Relaxed structures: In0.25Al0.75As/Al0.75Ga0.25As on In0.75Ga0.25P(110)

Each layer is strained to the substrate's lattice, and an alloy is one quasirandom cell.

Bulk In0.25Al0.75As, strained in its (110) plane (12 Al, 16 As and 4 In atoms), relaxed in r2SCAN+rVV10:
32
Lattice="8.1642 0 0 0 11.546 0 0 0 8.1496" pbc="T T T"
As 2.042 4.418 0.922
As 6.123 4.395 0.91
As 2.139 10.079 0.913
Al 4.096 5.794 0.971
Al 8.151 5.798 0.975
As 6.024 9.99 1.012
Al 4.102 11.519 0.97
In 8.143 11.519 0.964
As 4.083 1.267 3.053
In 2.064 2.914 3.069
In 6.101 2.913 3.07
As 4.179 7.108 3.063
As 8.068 7.132 3.057
In 2.054 8.633 3.08
Al 6.108 8.627 3.076
As 0 1.354 3.153
Al 4.095 5.797 5.134
Al 8.15 5.802 5.138
As 6.122 10.078 5.109
Al 4.098 11.52 5.14
Al 8.147 11.522 5.147
As 2.05 4.441 5.19
As 6.113 4.418 5.203
As 2.039 10.166 5.207
As 8.157 1.555 7.03
As 4.095 1.467 7.13
Al 2.059 2.917 7.116
Al 6.109 2.91 7.117
As 4.082 7.239 7.116
As 0 7.262 7.131
Al 2.055 8.638 7.114
Al 6.109 8.637 7.118

Bulk Al0.75Ga0.25As, strained in its (110) plane (12 Al, 16 As and 4 Ga atoms), relaxed in r2SCAN+rVV10:
32
Lattice="8.1642 0 0 0 11.546 0 0 0 7.9254" pbc="T T T"
As 2.042 4.339 0.991
As 6.122 4.341 0.99
Al 0.002 5.758 0.992
Al 4.08 5.758 0.991
As 2.041 10.112 0.995
As 6.124 10.112 0.991
Al 0 11.534 0.99
Al 4.083 11.529 0.989
As 0.001 1.455 2.972
As 4.082 1.456 2.967
Al 2.041 2.876 2.972
Al 6.124 2.876 2.972
As 0 7.229 2.969
As 4.083 7.227 2.968
Al 2.043 8.642 2.974
Al 6.122 8.647 2.974
As 2.038 10.114 4.949
As 2.041 4.338 4.953
As 6.123 4.339 4.954
Ga 0.002 5.767 4.954
Ga 4.081 5.766 4.954
As 6.126 10.114 4.952
Ga 4.081 11.537 4.955
Al 8.163 11.538 4.955
As 0 1.456 6.935
As 4.082 1.457 6.939
Al 2.041 2.876 6.935
Al 6.124 2.877 6.934
As 4.084 7.227 6.939
As 8.162 7.228 6.939
Ga 2.043 8.65 6.931
Al 6.121 8.651 6.931

A superlattice of the two layers (48 Al, 64 As, 8 Ga and 8 In atoms), relaxed in r2SCAN:
128
Lattice="8.1642 0 0 0 11.546 0 0 0 32.1502" pbc="T T T"
As 2.042 4.416 0.941
As 6.122 4.387 0.913
As 2.136 10.058 0.913
Al 4.096 5.787 0.997
Al 8.15 5.79 1.005
As 6.02 9.965 1.045
Al 4.101 11.497 0.998
In 8.138 11.498 0.978
As 4.079 1.25 3.077
In 2.061 2.899 3.083
In 6.1 2.899 3.077
As 4.178 7.095 3.091
As 8.066 7.119 3.085
In 2.052 8.62 3.09
Al 6.106 8.611 3.108
As 8.163 1.336 3.17
As 6.121 10.066 5.134
As 2.048 4.423 5.209
As 6.112 4.399 5.219
Al 4.093 5.78 5.159
Al 8.149 5.785 5.16
As 2.038 10.15 5.224
Al 4.096 11.506 5.162
Al 8.146 11.508 5.17
As 4.093 1.453 7.147
As 8.156 1.537 7.06
Al 2.057 2.901 7.136
Al 6.108 2.893 7.137
As 4.081 7.224 7.14
As 8.163 7.247 7.149
Al 2.054 8.624 7.135
Al 6.108 8.622 7.137
As 2.041 4.402 9.09
As 6.123 4.377 9.082
Al 4.095 5.776 9.141
Al 8.15 5.78 9.137
As 2.138 10.061 9.088
Al 4.1 11.504 9.133
As 6.023 9.977 9.177
In 8.143 11.507 9.153
As 4.082 1.258 11.208
In 2.065 2.908 11.246
As 4.18 7.08 11.237
As 8.067 7.114 11.214
Al 6.106 8.605 11.231
As 0.001 1.348 11.347
In 6.1 2.908 11.254
In 2.057 8.611 11.256
As 6.122 10.06 13.249
Al 4.097 5.791 13.325
Al 8.148 5.794 13.297
Al 4.099 11.503 13.283
Al 8.146 11.502 13.333
As 2.045 4.429 13.376
As 6.119 4.399 13.404
As 2.041 10.148 13.381
As 4.088 1.46 15.25
As 8.159 1.46 15.287
Al 2.041 2.881 15.285
Al 6.124 2.877 15.317
As 0.001 7.252 15.284
As 4.082 7.26 15.297
Al 2.041 8.662 15.322
Al 6.124 8.661 15.278
Al 0.001 0.006 17.276
Al 4.082 0.006 17.254
As 2.043 4.345 17.269
As 6.123 4.353 17.285
Al 0.002 5.769 17.26
Al 4.082 5.769 17.265
As 2.041 10.135 17.291
As 6.124 10.134 17.256
As 4.084 1.47 19.241
As 0.001 7.242 19.24
As 4.083 7.24 19.242
Al 6.122 8.663 19.241
As 0 1.473 19.254
Al 2.042 2.89 19.254
Al 6.124 2.892 19.261
Al 2.045 8.658 19.26
Ga 4.083 0.003 21.232
Al 8.163 0.006 21.231
As 2.042 4.353 21.233
As 6.124 4.354 21.238
Ga 0.002 5.781 21.233
Ga 4.082 5.78 21.233
As 2.038 10.128 21.231
As 6.128 10.124 21.227
As 0 1.472 23.207
As 4.084 1.47 23.22
Al 2.042 2.891 23.214
Al 6.124 2.891 23.214
As 4.086 7.241 23.218
As 8.162 7.242 23.221
Ga 2.044 8.662 23.209
Al 6.122 8.666 23.212
Al 0 0 25.181
As 2.044 4.356 25.195
As 6.122 4.358 25.191
Al 0.002 5.775 25.203
Al 4.082 5.777 25.198
As 2.041 10.128 25.194
As 6.125 10.125 25.2
Al 4.084 11.543 25.198
As 0.001 1.465 27.156
As 4.083 1.465 27.183
Al 2.041 2.884 27.17
Al 6.125 2.886 27.164
As 0.001 7.247 27.184
As 4.084 7.254 27.171
Al 2.043 8.664 27.173
Al 6.125 8.67 27.194
Al 0.001 0.016 29.146
As 2.048 4.35 29.145
As 6.118 4.358 29.131
Ga 4.08 5.771 29.142
As 2.037 10.132 29.148
Ga 4.081 0.007 29.181
Ga 0.003 5.774 29.169
As 6.13 10.132 29.187
As 8.162 1.555 31.057
Al 2.06 2.914 31.141
Al 6.108 2.911 31.11
As 4.086 7.209 31.133
Ga 2.058 8.624 31.097
Al 6.108 8.629 31.143
As 4.09 1.466 31.188
As 8.162 7.239 31.159
